Relaxed structures from a DFT study of gaseous Te(SiMe3)Cl; name: chloro(trimethylsilyl)tellurium

They can include metastable forms and fragments. An ion may have rearranged or come apart. Learned potentials proposed many of the starting structures.

The neutral form of Te(SiMe3)Cl (3 C, 1 Cl, 9 H, 1 Si and 1 Te atoms, singlet), relaxed in ωB97X-D3(BJ):
15
pbc="F F F"
Te 1.529 0.698 2.068
C 0.046 -1.757 -0.023
Si -0.006 0.092 0.2
C -1.688 0.687 0.756
C 0.579 0.972 -1.334
H -0.338 -2.273 0.87
H 1.08 -2.092 -0.194
H -0.563 -2.058 -0.892
H -2.006 0.19 1.686
H -1.696 1.776 0.922
H -2.437 0.46 -0.02
H 0.512 2.064 -1.213
H 1.628 0.715 -1.546
H -0.031 0.677 -2.204
Cl 3.39 -0.151 0.922

The cation of Te(SiMe3)Cl (3 C, 1 Cl, 9 H, 1 Si and 1 Te atoms, charge +1, doublet), relaxed in ωB97X-D3(BJ):
15
pbc="F F F"
Te 1 -2.221 -0.998
C -1.004 0.641 -1.32
Si 0.144 0.038 -0.003
C 1.724 0.983 0.184
C -0.663 -0.502 1.569
H -1.826 -0.066 -1.505
H -0.483 0.847 -2.268
H -1.451 1.588 -0.973
H 2.229 1.154 -0.779
H 2.425 0.497 0.88
H 1.482 1.974 0.605
H 0.052 -0.951 2.275
H -1.486 -1.209 1.389
H -1.093 0.392 2.054
Cl -1.05 -3.164 -1.112

The anion of Te(SiMe3)Cl (3 C, 1 Cl, 9 H, 1 Si and 1 Te atoms, charge -1, doublet), relaxed in ωB97X-D3(BJ):
15
pbc="F F F"
Te 1.466 0.777 2.217
C 0.073 -1.715 0.041
Si 0.06 0.14 0.32
C -1.722 0.653 0.692
C 0.586 1.009 -1.257
H -0.331 -2.24 0.922
H 1.112 -2.043 -0.112
H -0.531 -1.987 -0.843
H -2.091 0.155 1.603
H -1.792 1.741 0.847
H -2.386 0.378 -0.147
H 0.488 2.101 -1.146
H 1.642 0.773 -1.455
H -0.03 0.682 -2.114
Cl 3.454 -0.425 0.43
